Relaxed structures: Rh3Cr on amorphous ZrO2

The learned potential PET-MAD made the oxide and the electrode by melting and quenching. DFT then relaxed the atoms toward forces of 0.1 eV/Å.

A periodic stack of oxide and electrode (Cr23O84Rh68Zr42), relaxed in r2SCAN:
217
Lattice="10.5 0 0 0 10.5 0 0 0 26.3313" pbc="T T T"
Zr 1.931 2.193 0.14
Zr 1.879 7.944 0.271
Zr 9.6 0.111 0.412
O 0.28 8.996 0.476
Zr 9.736 5.407 0.587
Zr 7.442 2.704 0.718
O 3.241 3.819 0.72
O 0.946 6.295 1.101
O 3.606 6.337 1.077
O 3.248 0.991 1.223
O 0.707 3.685 1.221
O 5.843 9.39 1.161
O 6.255 6.804 1.287
O 3.035 8.919 1.626
O 0.649 1.103 1.654
O 5.915 4.122 1.719
O 5.967 1.498 1.802
O 8.617 4.132 1.78
O 8.548 9.341 1.912
O 8.528 1.377 2.003
Zr 2.224 4.961 2.085
O 9.048 6.607 2.122
Zr 4.598 7.717 2.283
Zr 6.974 10.358 2.7
Zr 2.246 0.113 2.784
Zr 7.3 5.631 2.756
Zr 10.207 2.39 3.034
Zr 5.379 2.923 3.391
Zr 9.454 8.143 3.408
O 0.796 9.105 3.402
O 3.603 4.183 3.453
O 2.917 6.748 3.551
O 5.521 6.48 3.671
O 5.555 9.106 3.711
O 3.81 1.6 3.806
O 0.846 4.098 3.795
O 1.293 1.504 4.085
O 7.028 4.051 4.101
O 7.923 6.947 4.281
O 3.143 9.679 4.337
O 6.285 1.183 4.426
O 8.068 9.448 4.457
O 9.39 1.449 4.676
O 0.211 6.923 4.747
Zr 2.549 3.019 4.994
Zr 1.915 8.093 4.976
Zr 4.162 5.709 5.071
Zr 6.422 7.973 5.186
Zr 4.475 0.283 5.356
O 4.84 3.633 5.45
O 2.411 5.016 5.844
Zr 0.18 5.111 5.809
O 3.934 7.678 5.771
Zr 7.835 0.569 5.869
O 6.021 6.136 6.08
Zr 0.497 0.939 6.24
O 2.864 1.358 6.172
O 0.719 3.057 6.2
O 1.149 9.52 6.16
Zr 6.915 4.232 6.261
O 8.769 5.087 6.328
O 6.169 9.756 6.311
O 7.896 2.48 6.604
O 9.344 0.085 7.046
Rh 3.996 8.152 7.839
Rh 2.951 5.162 7.942
Rh 3.422 0.567 8.023
Rh 5.656 6.016 8.139
Rh 0.539 3.684 8.236
Rh 1.521 9.032 8.192
Rh 6.105 0.374 8.319
Rh 5.111 3.187 8.27
Rh 0.589 6.465 8.265
Cr 7.68 2.351 8.421
Rh 8.695 5.116 8.534
Rh 1.013 1.155 9.085
Rh 8.949 0.347 9.153
Rh 2.808 2.913 9.4
Cr 2.61 7.084 9.434
Cr 6.785 3.929 9.553
Rh 9.266 7.702 9.568
Cr 5.37 7.859 9.723
Cr 4.601 1.292 9.975
Rh 7.077 9.136 10.041
Rh 3.437 9.513 10.006
Rh 9.271 2.842 10.125
Rh 1.471 4.963 10.147
Rh 4.432 5.337 10.218
Rh 7.066 6.247 10.468
Rh 0.535 9.508 10.452
Rh 6.948 1.348 10.628
Rh 9.553 5.351 11.113
Cr 10.33 1.018 11.34
Rh 0.965 7.208 11.369
Rh 2.467 1.368 11.519
Rh 4.464 3.111 11.613
Rh 3.708 7.389 11.719
Rh 7.039 4 11.897
Cr 8.865 7.753 11.852
Rh 0.64 3.313 12.038
Rh 4.86 10.397 11.995
Rh 8.205 10.061 12.175
Rh 2.742 5.059 12.311
Rh 6.213 7.99 12.316
Rh 2.417 9.471 12.46
Cr 5.311 5.587 12.697
Rh 8.797 2.126 12.85
Rh 6.12 1.883 13.144
Cr 7.824 6.118 13.078
Rh 10.44 9.146 13.202
Cr 2.75 2.929 13.41
Cr 9.293 4.429 13.376
Cr 10.208 6.694 13.564
Cr 1.939 7.263 13.58
Rh 0.969 1.193 13.756
Cr 6.47 10.082 13.819
Cr 3.568 0.735 14.032
Rh 4.378 8.631 14.155
Rh 1.043 4.621 14.33
Rh 8.224 8.231 14.545
Rh 7.302 3.737 14.638
Rh 3.693 5.768 14.605
Rh 8.905 0.317 14.733
Rh 6.118 6.649 14.807
Rh 4.609 3.291 14.91
Rh 1.969 9.482 14.965
Rh 9.786 2.84 15.426
Rh 6.109 1.214 15.584
Rh 9.114 5.722 15.555
Rh 2.061 2.66 15.796
Rh 1.284 6.894 15.798
Cr 10.228 8.843 15.864
Cr 0.458 0.661 16.146
Rh 6.297 9.083 16.12
Cr 3.755 7.608 16.269
Rh 4.001 10.285 16.343
Cr 4.114 4.998 16.836
Rh 6.728 5.056 16.841
Cr 7.741 7.246 16.814
Cr 8.199 0.206 16.896
Cr 4.224 2.138 17.014
Rh 0.554 4.684 17.099
Rh 7.694 2.532 17.218
Rh 1.926 8.843 17.438
Rh 5.397 7.093 17.712
Rh 2.217 0.972 17.834
Cr 8.919 4.42 17.79
Rh 9.916 7.176 17.786
Rh 10.357 2.241 17.951
Rh 2.542 6.351 18.003
Rh 6.012 0.661 18.096
Rh 10.061 9.984 18.087
Rh 2.603 3.636 18.182
Rh 5.357 3.454 18.399
Rh 7.673 8.89 18.405
O 2.506 0.123 19.731
O 8.624 4.341 19.726
Zr 8.33 2.052 19.767
O 10.331 6.529 19.823
O 7.131 0.442 19.926
O 2.902 7.107 19.943
O 10.324 2.42 20.306
O 2 4.066 20.261
O 6.704 6.865 20.333
O 5.074 4.63 20.358
Zr 1.852 1.862 20.511
Zr 0.001 4.667 20.728
Zr 2.981 8.96 20.745
O 4.955 9.566 20.708
Zr 6.992 4.972 20.915
Zr 3.417 5.462 21.01
O 6.97 2.733 21.209
Zr 5.632 1.026 21.278
O 3.73 2.026 21.294
Zr 10.161 7.715 21.419
O 0.988 9.223 21.381
O 8.408 8.67 21.49
Zr 6.288 8.275 21.635
O 1.216 6.218 22.013
O 8.974 5.867 22.075
O 4.453 7.243 22.215
O 6.656 10.209 22.548
O 0.285 3.821 22.556
O 1.622 1.416 22.667
O 3.091 9.426 22.745
O 3.08 4.482 22.769
O 6.539 5.015 22.908
O 9.603 0.677 23.121
O 5.256 1.795 23.164
Zr 3.345 2.518 23.388
Zr 8.399 9.597 23.429
O 10.224 8.534 23.53
Zr 1.217 10.002 23.511
O 8.44 3.446 23.674
O 7.226 7.733 23.688
Zr 1.397 5.215 23.765
Zr 10.156 2.405 23.988
Zr 6.452 3.167 23.966
Zr 8.203 5.708 23.978
Zr 3.9 7.982 24.097
O 1.596 3.272 24.701
O 4.624 3.852 24.709
O 2.457 6.622 24.839
O 10.128 5.196 24.88
O 2.37 9.122 25.041
O 5.145 9.344 25.046
O 3.415 1.388 25.116
O 5.247 6.76 25.222
O 0.655 0.804 25.262
O 8.142 9.704 25.498
O 6.32 1.723 25.597
O 7.012 4.361 25.666
O 8.337 6.683 25.84
O 9.082 2.107 25.911
Zr 6.769 8.051 25.925
Zr 4.864 0.492 26.262
Zr 4.931 5.012 26.315

A periodic stack of oxide and electrode (Cr23O84Rh68Zr42), relaxed in r2SCAN:
217
Lattice="10.5 0 0 0 10.5 0 0 0 26.4877" pbc="T T T"
Zr 6.057 8.073 0.161
Zr 7.143 1.365 0.298
Zr 3.656 3.11 0.427
Zr 3.761 10.296 0.433
O 0.418 5.118 0.64
O 5.935 10.278 0.742
O 7.267 3.357 0.931
O 1.784 2.553 1.05
O 5.834 6.234 1.136
O 4.181 8.306 1.093
Zr 9.887 6.634 1.17
O 9.825 2.595 1.401
O 7.747 8.211 1.392
O 1.982 10.349 1.596
O 4.391 1.582 1.727
O 3.692 4.67 1.811
O 1.607 7.288 1.881
O 10.144 10.258 1.998
Zr 3.568 6.813 2.318
O 7.58 1.184 2.422
O 8.699 5.309 2.371
Zr 0.875 1.678 2.648
Zr 8.343 3.236 2.685
Zr 8.26 9.626 2.661
O 9.73 7.709 3.1
Zr 1.122 8.875 3.093
Zr 5.526 0.976 3.453
O 3.189 8.437 3.609
O 5.856 3.053 3.68
O 6.446 9.676 3.677
O 2.336 2.658 3.839
Zr 3.814 4.111 3.815
O 9.991 2.657 3.908
O 4.923 5.964 4.025
O 2.419 5.608 4.079
O 1.18 0.173 4.174
Zr 8.643 6.239 4.188
O 8.998 9.947 4.575
O 3.974 0.537 4.743
O 8.041 4.163 4.654
O 7.327 7.415 5.082
O 1.119 8.261 5.24
O 6.581 1.139 5.373
O 10.099 5.649 5.353
Zr 3.378 9.139 5.49
O 4.234 3.249 5.666
Zr 6.399 3.166 5.748
Zr 7.22 9.686 5.733
Zr 2.559 1.881 5.797
Zr 9.876 3.471 5.799
Zr 1.585 6.098 5.829
Zr 5.521 6.659 5.83
Zr 0.101 10.018 6.027
O 1.434 3.992 6.103
O 5.357 8.792 6.075
O 0.345 1.608 6.183
O 3.435 7.049 6.196
O 2.181 10.392 6.51
O 6.311 5.026 6.621
O 8.198 2.804 6.873
O 8.884 9.151 6.864
Rh 0.948 4.463 8.134
Rh 0.233 1.746 8.304
Rh 3.402 7.189 8.328
Rh 5.986 8.277 8.308
Rh 9.022 7.704 8.427
Cr 8.552 2.067 8.513
Rh 2.736 9.943 8.459
Rh 8.124 10.284 8.472
Rh 3.53 2.067 8.585
Rh 7.036 5.434 8.631
Rh 5.41 0.32 8.759
Cr 9.533 5.505 9.096
Rh 0.926 7.083 9.095
Rh 3.519 4.646 9.193
Rh 0.21 9.735 9.352
Rh 5.745 3.294 9.579
Cr 1.776 2.794 9.779
Cr 5.179 6.573 9.83
Cr 4.083 8.89 9.931
Cr 7.487 7.329 10.115
Rh 8.333 3.599 10.29
Rh 7.316 1.198 10.447
Rh 1.045 4.922 10.649
Rh 2.165 0.566 10.667
Rh 6.383 9.31 10.726
Rh 10.28 1.757 10.912
Rh 3.033 6.596 10.884
Cr 9.826 7.911 10.884
Rh 4.615 1.379 11.019
Rh 6.482 5.291 11.331
Cr 4.105 3.959 11.424
Rh 1.623 8.642 11.397
Rh 9.189 5.719 11.494
Rh 9.047 9.936 11.534
Cr 6.143 2.917 12
Rh 2.209 2.712 12.101
Rh 4.208 9.454 12.182
Rh 7.388 7.653 12.439
Rh 8.476 2.054 12.742
Rh 4.846 6.906 12.719
Rh 6.279 0.406 12.929
Rh 10.483 3.857 12.922
Rh 0.693 6.564 12.933
Rh 2.22 0.212 13.257
Cr 10.334 0.746 13.36
Rh 2.72 5.053 13.428
Cr 0.328 9.109 13.394
Rh 7.977 4.575 13.486
Rh 5.3 4.465 13.632
Rh 4.215 2.077 13.758
Cr 9.144 6.976 13.803
Rh 2.792 8.064 13.916
Cr 5.767 8.804 14.03
Rh 8.357 9.536 14.034
Rh 6.833 2.387 14.649
Rh 1.647 2.401 14.717
Rh 6.614 6.533 14.652
Cr 9.359 3.146 14.961
Cr 0.689 4.567 15.081
Cr 4.183 6.264 15.088
Rh 3.977 10.352 15.266
Rh 0.874 0.02 15.619
Cr 3.522 4.048 15.623
Rh 10.404 8.043 15.576
Rh 8.915 0.917 15.703
Rh 8.867 5.579 15.733
Rh 6.58 10.345 15.922
Rh 1.999 6.342 15.954
Cr 7.847 8.202 15.977
Rh 6.191 4.409 16.198
Cr 2.396 8.753 16.18
Rh 4.841 2.078 16.333
Rh 5.168 8.12 16.427
Cr 2.462 1.419 16.803
Rh 0.186 2.595 16.942
Cr 7.248 2.281 16.997
Cr 6.859 6.5 17.199
Rh 4.381 5.739 17.415
Rh 0.209 5.111 17.494
Cr 9.655 9.413 17.465
Rh 2.465 3.924 17.67
Rh 8.341 4.085 17.947
Rh 1.161 7.977 17.943
Rh 3.598 9.757 17.884
Rh 9.064 7.082 17.961
Rh 7.247 9.091 18.095
Rh 0.977 0.27 18.316
Rh 8.866 1.128 18.331
Rh 5.979 0.818 18.399
Rh 5.696 3.582 18.586
Rh 3.653 1.852 18.664
O 1.889 7.111 19.713
O 1.707 3.778 19.946
O 3.693 9.123 19.938
O 9.43 6.482 19.997
Zr 0.691 5.551 20.123
O 7.086 8.546 20.099
O 8.949 1.752 20.388
O 0.961 0.327 20.486
O 5.984 0.513 20.554
Zr 7.665 3.516 20.568
Zr 7.899 10.395 20.62
O 3.189 1.932 20.694
O 5.641 3.381 20.713
Zr 0.621 2.31 20.959
Zr 4.101 0.201 21.144
Zr 3.619 3.958 21.111
O 4.651 5.935 21.052
Zr 3.326 7.447 21.131
Zr 8.118 7.271 21.255
O 9.864 4.053 21.433
O 9.333 8.995 21.364
O 7.422 5.31 21.67
O 2.132 5.54 21.765
Zr 0.505 9.789 22.153
O 1.735 8.216 22.309
O 4.384 9.031 22.439
O 2.04 3.045 22.58
O 7.701 0.014 22.734
O 10.437 1.329 22.697
O 7.731 2.733 22.677
O 6.657 7.783 22.741
O 4.899 1.115 22.998
O 2.359 0.015 23.066
O 4.431 4.129 23.093
Zr 5.69 6.02 23.087
O 9.171 6.642 23.144
Zr 8.963 4.501 23.318
O 3.793 6.75 23.368
Zr 6.013 9.695 23.602
Zr 5.906 2.751 23.709
Zr 2.189 5.272 23.836
Zr 8.922 1.102 24.097
Zr 2.294 1.702 24.076
O 6.988 4.68 24.135
Zr 2.872 8.505 24.099
O 0.267 4.64 24.243
O 10.047 9.629 24.161
Zr 9.015 7.862 24.732
O 6.773 1.194 24.798
O 1.736 6.957 24.753
O 9.017 3.015 24.963
O 5.765 6.596 25.146
O 7.328 8.838 25.069
O 4.669 9.227 25.144
O 0.662 1.435 25.269
O 2.408 3.728 25.308
O 3.63 1.394 25.624
O 5.347 3.47 25.719
O 2.155 9.612 25.681
O 8.514 6.22 26.031
Zr 0.298 3.439 26.137
O 8.849 0.503 26.188
Zr 6.701 5.064 26.259
O 10.174 8.261 26.416
Zr 0.356 10.165 26.452

A periodic stack of oxide and electrode (Cr23O84Rh68Zr42), relaxed in r2SCAN:
217
Lattice="10.5 0 0 0 10.5 0 0 0 26.3146" pbc="T T T"
O 4.929 9.875 0.021
O 4.203 2.852 0.073
O 9.12 4.046 0.097
Zr 6.753 5.889 0.081
Zr 8.426 9.038 0.11
Zr 3.92 8.205 0.229
Zr 1.947 5.281 0.292
Zr 8.097 2.207 0.37
O 0.817 0.632 0.57
Zr 2.312 2.047 0.787
O 6.232 1.385 0.875
O 4.986 6.397 0.854
O 8.732 0.356 1.032
O 6.818 4.014 1.131
O 8.241 6.423 1.352
O 2.576 6.96 1.425
O 6.883 8.78 1.411
O 0.412 5.651 1.674
O 2.628 3.877 1.841
O 3.804 1.014 1.905
Zr 5.17 3.113 1.892
O 9.669 8.678 1.974
Zr 9.15 4.771 2.24
O 9.027 2.532 2.337
Zr 5.706 10.329 2.269
Zr 10.276 0.249 2.36
O 4.287 8.704 2.391
O 1.36 1.656 2.848
Zr 4.293 6.568 2.887
Zr 0.803 7.296 2.945
Zr 7.917 7.901 3.015
O 1.363 9.378 2.995
O 5.978 1.878 3.281
O 4.893 4.555 3.301
O 6.355 6.693 3.3
Zr 2.818 0.257 3.572
O 9.491 6.56 3.637
O 7.215 9.877 3.599
O 2.378 5.936 3.707
O 0.004 3.982 3.823
Zr 1.992 3.753 3.884
O 7.836 4.296 4.02
O 9.608 0.563 4.332
O 3.337 2.29 4.351
Zr 8.996 2.62 4.465
O 4.631 10.462 4.462
Zr 6.393 5.44 4.974
O 4.527 6.589 5.006
Zr 5.24 2.196 5.147
O 8.032 8.059 5.084
O 0.904 7.33 5.159
O 2.224 10.395 5.522
O 7.394 1.675 5.649
Zr 7.787 10.064 5.566
Zr 2.667 6.381 5.795
O 2.359 4.388 5.859
O 10.421 2.415 5.958
O 5.579 3.963 6.023
Zr 9.579 7.252 6.076
Zr 0.496 0.504 6.287
O 7.888 5.886 6.403
O 6.077 9.429 6.437
O 9.699 9.387 6.35
Zr 4.084 9.813 6.526
O 4.511 1.334 6.843
O 3.232 8.02 6.848
Rh 3.026 3.951 7.822
Rh 7.623 1.504 7.901
Rh 0.514 2.853 7.923
Cr 7.387 5.796 8.132
Rh 5.721 4.277 8.43
Rh 6.822 9.432 8.367
Rh 9.652 9.844 8.394
Cr 4.013 1.829 8.534
Rh 2.564 7.318 8.631
Rh 1.846 0.587 8.697
Rh 10.115 7.188 8.677
Rh 5.541 7.205 9.134
Cr 9.403 2.361 9.23
Rh 1.123 5.157 9.448
Cr 1.306 8.986 9.391
Rh 4.009 9.564 9.376
Rh 8.919 4.75 9.472
Cr 5.739 0.854 9.559
Cr 7.882 7.424 9.722
Rh 3.714 5.401 9.861
Rh 2.162 2.765 10.007
Rh 8.099 0.31 10.248
Rh 7.226 2.934 10.255
Rh 0.136 0.973 10.684
Rh 6.556 5.395 10.756
Rh 9.787 8.837 10.818
Cr 3.595 0.904 10.938
Rh 4.68 3.138 10.864
Rh 6.257 8.98 10.934
Cr 9.98 6.091 11.122
Rh 1.51 7.145 11.196
Rh 0.054 3.572 11.343
Rh 4.065 7.725 11.361
Rh 1.856 9.752 11.646
Rh 6.044 0.994 11.925
Rh 2.568 4.425 12.053
Cr 4.591 5.707 12.121
Rh 8.069 7.269 12.186
Cr 1.824 1.882 12.296
Rh 8.517 2.017 12.283
Rh 8.569 4.645 12.569
Cr 6.318 3.405 12.679
Rh 8.201 9.864 12.775
Rh 4.009 9.822 13.03
Cr 5.803 8.271 13.159
Rh 0.065 0.589 13.29
Rh 4.012 1.93 13.278
Rh 10.373 8.088 13.253
Rh 0.702 5.465 13.423
Rh 6.498 5.781 13.613
Rh 2.662 7.352 13.587
Cr 10.136 3.054 13.758
Rh 4.296 4.386 14.116
Rh 6.191 10.46 14.4
Rh 1.983 3.171 14.45
Rh 1.815 9.561 14.543
Cr 8.389 1.281 14.569
Rh 9.106 6.273 14.742
Rh 7.397 8.218 14.918
Rh 6.006 2.629 15.05
Rh 8.193 3.891 15.106
Rh 4.707 7.078 15.086
Cr 0.773 7.306 15.33
Rh 9.657 9.65 15.256
Cr 4.197 9.585 15.535
Rh 2.451 5.486 15.644
Cr 0.126 4.345 15.66
Rh 2.995 1.262 15.848
Rh 0.123 1.656 15.839
Rh 6.794 5.886 16.144
Cr 4.763 4.377 16.489
Cr 7.601 9.934 16.569
Rh 2.74 7.885 16.659
Rh 5.502 0.793 16.751
Rh 8.037 1.89 16.813
Cr 1.314 9.989 16.832
Cr 1.763 3.441 16.983
Rh 9.178 7.823 17.017
Cr 8.955 5.338 17.14
Rh 5.703 8.564 17.102
Rh 0.649 6.085 17.538
Cr 5.057 6.254 17.723
Rh 9.583 10.433 17.769
Rh 10.012 3.358 17.884
Rh 6.832 4.054 17.896
Rh 3.49 10.078 17.903
Rh 4.1 2.622 17.97
Rh 1.566 1.418 18.203
Rh 2.969 5.085 18.181
Rh 7.376 6.748 18.508
Rh 0.995 8.6 18.592
Zr 6.456 1.103 19.255
O 8.168 0.02 19.462
O 7.664 2.758 19.46
O 5.368 6.429 19.603
O 4.97 2.371 20.18
O 3.118 4.778 20.175
Zr 5.085 4.442 20.275
O 7.77 7.886 20.377
O 0.34 2.959 20.545
O 1.292 7.092 20.467
O 0.462 9.891 20.486
O 5.536 10.232 20.55
Zr 5.616 8.208 20.595
Zr 1.167 5.107 20.663
O 9.537 5.125 20.894
Zr 8.994 9.574 21.019
Zr 8.794 3.164 21.063
O 2.882 0.019 21.271
O 6.999 4.63 21.463
Zr 1.887 8.726 21.547
O 3.851 7.882 21.591
Zr 1.104 1.323 21.654
O 9.374 1.146 21.81
Zr 8.23 6.379 21.816
Zr 4.499 1.133 21.914
O 2.823 2.391 21.961
O 6.665 1.88 22.145
O 9.724 7.882 22.183
O 4.612 4.814 22.401
O 6.33 7.392 22.42
O 1.889 5.038 22.567
O 7.72 9.74 22.617
O 8.518 3.304 23.141
O 1.013 10.214 23.056
Zr 3.682 6.473 23.226
Zr 6.277 3.717 23.294
O 1.883 7.569 23.278
O 0.774 2.675 23.374
Zr 8.062 1.114 23.529
O 9.168 5.757 23.567
O 5.076 10.455 23.571
O 4.55 2.536 23.686
Zr 2.646 3.469 23.748
Zr 0.012 7.241 24.001
Zr 6.299 8.806 23.968
Zr 9.976 3.874 24.575
O 6.529 5.081 24.636
O 4.621 7.673 24.601
O 6.803 2.284 24.856
O 3.182 5.29 24.878
O 9.369 1.789 25.061
O 7.416 10.242 25.075
Zr 1.239 10.276 25.067
O 2.819 1.079 25.22
O 10.064 8.83 25.167
O 0.51 5.739 25.253
O 7.383 7.626 25.285
Zr 5.028 1.205 25.385
O 1.449 3.41 25.738
O 2.226 8.764 25.723

A periodic stack of oxide and electrode (Cr23O84Rh68Zr42), relaxed in r2SCAN:
217
Lattice="10.5 0 0 0 10.5 0 0 0 26.1603" pbc="T T T"
O 4.705 2.144 0.018
Zr 7.099 5.314 0.262
O 2.677 0.125 0.442
Zr 3.837 7.036 0.359
Zr 8.881 8.783 0.423
Zr 9.986 3.708 0.495
O 5.001 8.79 0.492
O 8.641 2.025 0.73
O 1.232 2.428 0.733
O 2.033 7.927 0.974
Zr 6.556 1.866 1.175
O 7.444 7.556 1.249
O 0.101 10.159 1.18
O 0.894 4.838 1.294
O 5.398 6.052 1.317
O 6.404 3.824 1.625
O 9.955 7.553 1.633
O 3.343 3.634 1.763
O 7.973 9.994 1.813
O 8.555 5.073 1.893
O 5.267 0.564 2.028
Zr 2.028 9.585 2.102
Zr 6.097 9.05 2.283
Zr 1.134 6.454 2.353
Zr 9.517 0.933 2.506
O 3.276 6.485 2.508
O 9.995 2.953 2.724
Zr 4.67 4.801 2.726
Zr 1.721 2.999 2.902
O 1.271 0.871 3.139
O 7.573 1.738 3.138
Zr 8.476 6.91 3.072
O 3.943 9.154 3.091
Zr 7.939 3.785 3.443
O 6.426 7.552 3.625
O 1.427 8.381 3.741
O 1.754 4.756 3.834
O 10.319 6.339 3.874
O 5.95 3.773 4.006
O 3.552 2.473 4.06
Zr 4.444 0.599 4.197
O 6.307 10.07 4.203
O 9.478 0.508 4.477
O 7.962 5.49 4.513
Zr 3.472 7.425 4.469
O 4.333 5.555 4.624
O 8.764 8.204 4.695
O 2.911 10.412 5.209
Zr 1.013 0.601 5.286
Zr 7.573 1.082 5.258
O 1.057 2.703 5.308
O 8.288 3.087 5.41
Zr 0.119 7.713 5.461
Zr 4.701 3.599 5.635
Zr 6.793 8.24 5.59
O 5.529 1.634 5.669
O 1.987 6.77 5.704
Zr 1.281 4.724 5.832
O 4.743 8.15 5.846
O 0.42 9.498 6.449
O 7.305 9.971 6.445
O 10.124 5.875 6.471
O 3.091 4.443 6.647
Zr 8.192 4.901 6.573
O 6.169 4.413 6.809
O 7.416 6.796 6.84
Rh 1.717 1.987 7.363
Rh 3.993 7.748 7.759
Rh 8.67 10.275 7.839
Rh 4.488 1.967 7.993
Rh 3.03 10.213 8.05
Rh 9.703 1.999 8.208
Cr 0.666 10.39 8.306
Cr 3.155 4.004 8.434
Rh 7.12 1.843 8.505
Cr 6.02 4.032 8.583
Rh 0.925 3.921 8.937
Rh 10.238 6.142 8.858
Rh 6.999 6.701 8.894
Rh 8.448 4.111 9.227
Rh 1.8 8.163 9.156
Rh 9.644 8.491 9.253
Rh 4.23 5.767 9.361
Cr 4.759 8.654 9.575
Rh 7.06 9.245 9.587
Rh 2.317 1.643 9.823
Rh 5.216 0.51 10.085
Cr 8.561 0.637 10.151
Cr 1.904 5.907 10.233
Rh 4.478 3.086 10.364
Cr 3.102 9.957 10.569
Rh 10.288 2.449 10.703
Cr 8.508 6.429 10.68
Rh 0.543 10.19 10.71
Rh 6.363 4.986 10.793
Rh 7.056 2.452 10.988
Cr 10.474 5.005 11.057
Rh 3.304 7.61 11.216
Cr 2.075 3.546 11.297
Rh 6.106 7.5 11.312
Rh 0.551 7.603 11.447
Rh 8.641 8.681 11.602
Rh 6.976 0.046 11.99
Rh 3.945 5.155 11.96
Rh 8.454 4.385 12.124
Rh 3.822 1.289 12.255
Cr 1.464 1.465 12.415
Rh 9.569 0.821 12.552
Rh 4.756 9.391 12.582
Cr 5.441 3.241 12.786
Rh 1.491 5.641 12.935
Rh 2.035 9.477 12.927
Rh 0.166 3.371 13.144
Rh 9.331 6.641 13.344
Cr 10.096 9.024 13.439
Rh 7.688 2.356 13.466
Rh 6.662 5.772 13.455
Rh 2.904 3.371 13.648
Rh 7.08 8.274 13.677
Rh 3.461 7.244 13.776
Rh 5.656 0.962 14.122
Cr 4.738 5.019 14.201
Cr 1.053 7.522 14.446
Rh 8.203 10.497 14.568
Cr 8.375 4.356 14.657
Rh 2.977 0.998 14.827
Cr 4.734 9.282 14.894
Rh 0.606 10.45 15.004
Rh 9.722 2.066 15.205
Rh 0.014 5.249 15.203
Cr 1.362 3.13 15.572
Rh 4.859 3.185 15.572
Rh 2.731 5.293 15.637
Cr 7.662 6.681 15.584
Rh 5.199 6.954 15.669
Rh 9.368 8.316 15.671
Rh 2.651 8.866 15.84
Rh 7.251 2.14 16.001
Rh 6.809 9.064 16.222
Rh 5.027 0.602 16.585
Rh 6.822 4.625 16.577
Cr 8.878 0.165 16.845
Rh 0.927 7.035 16.843
Cr 9.339 3.676 16.908
Rh 3.055 2.674 17.314
Rh 0.551 1.767 17.442
Cr 1.11 4.435 17.395
Cr 4.422 4.982 17.537
Rh 9.121 5.918 17.472
Rh 0.349 9.602 17.457
Rh 2.683 0.225 17.69
Rh 3.3 6.888 17.698
Rh 6.53 6.922 17.85
Rh 4.798 8.935 17.839
Rh 5.752 2.674 18.057
Rh 7.008 0.1 18.31
Rh 8.452 2.253 18.348
O 1.13 4.261 19.305
O 0.321 9.022 19.358
O 8.563 5.288 19.475
Zr 6.615 4.728 19.583
O 2.523 7.008 19.611
O 4.421 4.97 19.677
O 4.691 8.697 19.825
Zr 2.982 3.532 19.97
Zr 3.839 0.118 20.093
O 6.364 6.777 20.078
O 8.222 10.338 20.182
Zr 10.263 0.34 20.283
O 9.043 2.322 20.319
Zr 9.975 4.307 20.411
Zr 6.721 8.851 20.564
O 3.848 1.993 20.719
Zr 4.266 6.875 20.742
Zr 1.031 7.746 20.773
O 5.835 0.238 20.908
Zr 7.301 1.59 21.338
O 0.922 1.713 21.312
O 6.644 3.636 21.287
O 10.429 6.15 21.333
O 2.607 9.59 21.296
O 0.023 9.373 21.713
O 2.363 4.156 21.883
O 2.587 7.129 22.174
O 5.306 8.227 22.151
O 7.917 8.356 22.161
O 9.838 3.824 22.414
O 4.92 5.699 22.444
O 8.644 0.705 22.754
Zr 1.121 2.893 22.927
O 7.709 5.626 23.068
O 6.643 2.117 23.227
Zr 2.846 9.039 23.252
Zr 6.103 4.115 23.373
Zr 6.593 7.299 23.443
Zr 9.399 9.197 23.365
Zr 3.086 5.573 23.613
Zr 9.8 5.624 23.554
O 10.375 7.492 23.78
O 4.238 10.225 23.94
O 4.193 3.837 24.063
O 1.179 4.775 24.076
O 1.238 9.883 24.115
O 2.175 1.994 24.469
O 3.456 7.499 24.523
Zr 8.123 1.619 24.588
O 10.108 2.414 24.778
O 7.901 8.246 24.775
O 5.927 6.038 24.944
O 9.364 10.364 25.145
O 7.137 3.551 25.218
Zr 0.835 0.736 25.549
O 9.15 5.216 25.505
O 6.686 0.595 25.684
Zr 4.598 0.126 25.782
O 3.138 5.309 25.765
Zr 3.105 3.263 25.857
